Relaxed structures: P-4m2 HgCdTe2(100) [zincblende (110)] on Fm-3m Mg2Sn(110)

1 cell of HgCdTe2(100) on 1 of Mg2Sn(110), with [010] along [1-10]; the film is strained by +3.4% and +2.8% in the plane and −2.6% along its normal. The learned potential PET-MAD placed the film on the substrate, for up to three pairs of terminations. DFT then relaxed up to 6 Å on each side of the interface, with the rest of the substrate held and the rest of the film rigid, and the same atoms of each slab alone.

The interface (5 Cd, 5 Hg, 20 Mg, 10 Sn and 10 Te atoms), relaxed in r2SCAN+rVV10:
50
Lattice="4.7641 0 0 0 6.7374 0 0 0 57.6" pbc="T T F"
Sn 2.385 3.37 6.672
Mg 0.003 1.825 6.957
Mg 0.003 4.908 6.958
Mg 2.383 1.732 9.14
Mg 2.385 5.004 9.138
Sn 4.763 0 9.168
Mg 0 1.684 11.563
Sn 2.382 3.369 11.563
Mg 0 5.053 11.563
Sn 0 0 13.945
Mg 2.382 1.684 13.945
Mg 2.382 5.053 13.945
Mg 0 1.684 16.328
Sn 2.382 3.369 16.328
Mg 0 5.053 16.328
Sn 0 0 18.71
Mg 2.382 1.684 18.71
Mg 2.382 5.053 18.71
Mg 0 1.684 21.092
Sn 2.382 3.369 21.092
Mg 0 5.053 21.092
Sn 0 0 23.474
Mg 2.382 1.684 23.474
Mg 2.382 5.053 23.474
Mg 4.764 5.029 25.836
Mg 0 1.664 25.876
Sn 2.382 3.377 25.882
Mg 2.382 1.539 28.12
Sn 0 6.644 28.222
Mg 2.382 5.003 28.352
Cd 4.762 1.557 30.489
Te 2.38 3.243 30.607
Te 0.001 6.624 32.822
Hg 2.383 5.074 32.952
Cd 4.762 1.599 35.08
Te 2.379 3.201 35.081
Hg 2.384 4.977 37.325
Te 0 6.598 37.325
Cd 4.762 1.599 39.57
Te 2.379 3.201 39.571
Hg 2.384 4.977 41.815
Te 0 6.598 41.815
Cd 4.762 1.599 44.06
Te 2.379 3.201 44.061
Hg 2.384 4.977 46.305
Te 0 6.598 46.305
Te 2.378 3.167 48.543
Cd 4.762 1.569 48.602
Hg 2.392 5.434 50.195
Te 0.009 6.694 50.931

The strained slab of P-4m2 HgCdTe2(100) [zincblende (110)] alone (5 Cd, 5 Hg and 10 Te atoms), relaxed in r2SCAN+rVV10:
20
Lattice="4.7641 0 0 0 6.7374 0 0 0 33.6" pbc="T T F"
Te 2.373 3.272 6.546
Cd 4.754 2.011 7.326
Hg 2.382 4.869 8.864
Te 4.76 6.506 8.992
Cd 4.757 1.574 11.203
Te 2.374 3.176 11.204
Hg 2.379 4.952 13.448
Te 4.759 6.574 13.448
Cd 4.757 1.574 15.693
Te 2.374 3.176 15.694
Hg 2.379 4.952 17.938
Te 4.759 6.574 17.938
Cd 4.757 1.574 20.183
Te 2.374 3.176 20.184
Hg 2.379 4.952 22.428
Te 4.759 6.574 22.428
Cd 4.757 1.545 24.725
Te 2.373 3.143 24.666
Hg 2.387 5.41 26.318
Te 0.004 6.669 27.053

The interface (5 Cd, 5 Hg, 20 Mg, 10 Sn and 10 Te atoms), relaxed in r2SCAN+rVV10:
50
Lattice="4.7641 0 0 0 6.7374 0 0 0 57.6" pbc="T T F"
Sn 2.385 3.37 6.641
Mg 0.003 1.825 6.926
Mg 0.003 4.908 6.927
Sn 4.763 0 9.136
Mg 2.383 1.732 9.109
Mg 2.385 5.004 9.107
Mg 0 1.684 11.532
Sn 2.382 3.369 11.532
Mg 0 5.053 11.532
Sn 0 0 13.914
Mg 2.382 1.684 13.914
Mg 2.382 5.053 13.914
Mg 0 1.684 16.296
Sn 2.382 3.369 16.296
Mg 0 5.053 16.296
Sn 0 0 18.678
Mg 2.382 1.684 18.678
Mg 2.382 5.053 18.678
Mg 0 1.684 21.06
Sn 2.382 3.369 21.06
Mg 0 5.053 21.06
Sn 0 0 23.442
Mg 2.382 1.684 23.442
Mg 2.382 5.053 23.442
Mg 0 1.662 25.847
Mg 0.001 4.995 25.769
Sn 2.382 3.368 25.856
Mg 2.381 1.552 28.143
Sn 4.762 6.62 28.148
Mg 2.38 4.993 28.333
Hg 0.013 1.479 30.401
Te 2.39 3.267 30.584
Te 4.761 6.636 32.805
Cd 2.378 5.068 32.869
Hg 0.002 1.639 35.054
Te 2.382 3.26 35.054
Cd 2.38 4.998 37.298
Te 4.761 6.6 37.3
Hg 0.002 1.639 39.544
Te 2.382 3.26 39.544
Cd 2.38 4.998 41.788
Te 4.761 6.6 41.79
Hg 0.002 1.639 44.034
Te 2.382 3.26 44.034
Cd 2.38 4.998 46.278
Te 4.761 6.6 46.28
Te 2.385 3.2 48.496
Hg 0.008 1.559 48.625
Cd 2.376 5.439 50.167
Te 4.76 6.705 50.945

The strained slab of P-4m2 HgCdTe2(100) [zincblende (110)] alone (5 Cd, 5 Hg and 10 Te atoms), relaxed in r2SCAN+rVV10:
20
Lattice="4.7641 0 0 0 6.7374 0 0 0 33.6" pbc="T T F"
Te 2.387 3.354 6.54
Hg 0.006 2.098 7.276
Cd 2.384 4.971 8.869
Te 4.763 6.572 8.93
Hg 0.002 1.643 11.169
Te 2.383 3.264 11.168
Cd 2.381 5.002 13.414
Te 4.762 6.604 13.415
Hg 0.002 1.643 15.659
Te 2.383 3.264 15.659
Cd 2.381 5.002 17.904
Te 4.762 6.604 17.905
Hg 0.002 1.643 20.149
Te 2.383 3.264 20.148
Cd 2.381 5.002 22.393
Te 4.762 6.604 22.395
Te 2.385 3.204 24.611
Hg 0.008 1.563 24.74
Cd 2.377 5.443 26.282
Te 4.76 6.709 27.06
